Relaxed surfaces of LaOS (Cmce)

Miller indices refer to the conventional cell with roughly a = 13.2 Å, b = 5.9 Å, c = 5.9 Å. A slab's termination, or an adsorbate's site, needn't be the most stable one. Unless it was free, the lattice is the bulk crystal's, which may come from another functional.

A (100) slab (8 La, 8 O and 8 S atoms), relaxed in r2SCAN:
24
Lattice="5.9451 0 0 0 5.9502 0 0 0 28.9106" pbc="T T F"
S 4.472 1.345 7.796
S 5.837 5.938 8.648
La 5.899 2.756 9.979
La 3.061 5.871 9.979
O 1.489 4.299 11.018
O 1.567 1.361 11.156
O 4.473 1.391 11.244
O 4.419 4.296 11.152
La 0.037 5.777 12.249
La 2.957 2.861 12.365
S 3.704 0.603 14.449
S 5.199 3.578 14.45
S 2.221 5.066 14.448
S 0.737 2.091 14.451
La 0.001 5.836 16.534
La 2.921 2.802 16.65
O 4.484 1.321 17.746
O 1.39 4.336 17.742
O 4.43 4.366 17.654
O 1.469 1.324 17.88
La 5.842 2.896 18.92
La 3.004 5.732 18.919
S 3.066 2.962 20.251
S 4.431 4.32 21.103

A (100) slab (8 La, 8 O and 8 S atoms), relaxed in r2SCAN with the first 10 atoms held:
24
Lattice="5.9451 0 0 0 5.9502 0 0 0 26.7714" pbc="T T F"
O 1.486 1.453 11.138
O 4.459 1.522 11.138
O 1.486 4.428 11.138
O 4.459 4.497 11.138
La 2.973 0 12.316
La 0 2.975 12.316
S 5.202 0.742 14.455
S 2.229 2.233 14.455
S 3.716 3.717 14.455
S 0.743 5.208 14.455
S 3.687 0.714 7.862
S 0.714 2.261 7.862
S 5.231 3.69 7.862
S 2.258 5.236 7.862
La 0 0 9.872
La 2.973 2.975 9.872
La 2.973 0 16.472
La 0 2.975 16.472
O 1.464 1.47 17.752
O 4.436 1.505 17.752
O 1.509 4.445 17.752
O 4.481 4.48 17.752
La 0 0 18.812
La 2.973 2.975 18.812

A (311) slab (16 La, 16 O and 16 S atoms), relaxed in r2SCAN:
48
Lattice="8.4112 0 0 2.0974 9.1555 0 0 0 26.343" pbc="T T F"
S 4.217 2.261 7.133
O 2.113 6.128 7.978
O 6.288 6.216 8.092
La 8.456 6.921 8.645
S 7.331 0.845 8.659
S 1.043 0.851 8.679
La 2.183 3.811 8.668
La 6.211 3.877 8.672
La 4.149 7.004 8.663
S 4.195 1.419 9.058
O 8.429 4.667 9.333
O 4.165 4.816 9.484
O 2.081 3.4 11.014
O 6.313 3.448 10.964
S 2.102 7.851 10.967
S 7.369 7.333 11.463
S 5.27 7.354 11.484
La 2.065 1.104 11.591
La 6.334 1.096 11.557
La 8.403 4.246 11.74
La 4.2 4.203 11.785
O 4.231 1.89 12.413
O 8.374 1.962 12.41
S 2.104 6.412 12.497
S 6.292 5.179 13.846
O 2.068 0.545 13.93
O 6.336 0.473 13.932
La 8.405 7.345 14.603
La 4.197 7.388 14.558
La 4.234 1.332 14.752
La 8.376 1.34 14.786
S 3.127 4.237 14.859
S 1.028 4.259 14.88
O 6.315 8.191 15.329
S 6.295 3.74 15.376
O 2.084 8.143 15.379
O 4.232 6.775 16.859
O 8.379 6.924 17.01
S 2.105 1.017 17.285
S 5.256 1.584 17.664
S 7.38 1.59 17.683
La 4.248 4.588 17.68
La 8.352 4.67 17.698
La 2.185 7.714 17.671
La 6.214 7.78 17.675
O 2.109 5.375 18.251
O 6.284 5.463 18.364
S 2.082 0.175 19.21

A (111) slab (24 La, 24 O and 24 S atoms), relaxed in r2SCAN:
72
Lattice="8.4112 0 0 4.202 13.921 0 0 0 27.6698" pbc="T T F"
S 1.734 5.209 7.768
S 8.04 12.17 7.768
S 8.342 5.35 8.84
S 6.237 12.311 8.84
O 6.31 1.795 9.014
O 4.205 8.755 9.014
O 2.071 1.816 9.079
O 8.377 8.776 9.079
La 4.144 0.786 9.291
La 8.438 0.859 9.298
La 10.45 7.747 9.291
La 6.334 7.819 9.298
La 2.057 3.677 10.438
La 8.364 10.638 10.438
La 6.317 3.573 10.487
S 4.216 5.887 10.527
La 4.213 10.533 10.487
S 10.522 12.847 10.527
O 8.386 2.502 10.901
O 4.209 2.555 10.857
O 6.282 9.463 10.901
O 10.515 9.516 10.857
S 7.379 6.377 11.92
S 5.275 13.337 11.92
S 9.471 6.393 11.962
S 7.366 13.353 11.962
S 4.233 6.543 12.54
S 10.54 13.503 12.54
O 2.103 3.15 12.832
O 8.409 10.11 12.832
O 6.3 3.141 12.855
O 4.196 10.101 12.855
La 8.423 2.036 13.235
La 4.186 2.056 13.197
La 6.319 8.996 13.235
La 10.493 9.017 13.197
La 6.294 4.925 14.435
La 4.19 11.885 14.435
La 2.12 4.904 14.473
La 8.427 11.865 14.473
O 4.204 3.811 14.838
O 8.417 3.82 14.815
O 6.313 10.78 14.815
O 10.51 10.771 14.838
S 2.073 0.418 15.13
S 8.38 7.378 15.13
S 5.247 0.568 15.708
S 7.339 0.584 15.749
S 3.142 7.528 15.708
S 5.234 7.544 15.749
O 2.098 4.405 16.813
O 6.332 4.458 16.768
O 4.227 11.419 16.768
O 8.404 11.366 16.813
S 2.091 1.074 17.143
S 8.397 8.035 17.143
La 4.249 3.283 17.231
La 8.4 3.388 17.182
La 10.556 10.244 17.231
La 6.296 10.348 17.182
La 6.28 6.102 18.372
La 2.163 6.174 18.379
La 4.175 13.062 18.372
La 8.469 13.135 18.379
O 4.236 5.145 18.591
O 10.543 12.105 18.591
O 8.408 5.166 18.656
O 6.303 12.126 18.656
S 6.376 1.61 18.829
S 4.271 8.571 18.829
S 4.573 1.751 19.902
S 10.879 8.712 19.902

A (310) slab (12 La, 12 O and 12 S atoms), relaxed in r2SCAN:
36
Lattice="5.9451 0 0 0 11.1215 0 0 0 25.4004" pbc="T T F"
S 1.329 2.765 7.305
La 5.874 0.367 8.356
O 1.301 9.528 8.391
O 4.509 9.54 8.422
La 5.88 7.85 8.515
S 5.874 3.464 8.715
S 2.131 5.743 9.495
La 2.8 2.71 9.964
O 1.372 0.743 10.105
O 4.292 0.804 10.073
La 2.899 9.97 10.071
S 3.679 6.847 10.423
S 0.652 8.108 11.385
La 0.006 5.045 11.737
O 4.402 3.244 11.796
La 5.847 1.318 11.883
O 1.473 3.126 11.872
S 5.129 9.333 12.251
S 2.157 10.522 13.149
O 4.446 5.608 13.528
La 2.875 7.416 13.517
O 1.429 5.49 13.605
La 2.979 3.689 13.663
S 3.624 0.626 14.015
S 0.707 1.887 14.978
O 1.32 7.93 15.328
O 4.345 7.991 15.296
La 5.871 9.885 15.329
La 5.773 6.024 15.436
S 5.103 2.991 15.905
S 2.902 5.27 16.685
La 2.908 0.884 16.886
La 2.901 8.367 17.044
O 1.537 10.316 16.979
O 4.274 10.327 17.01
S 4.302 5.969 18.096
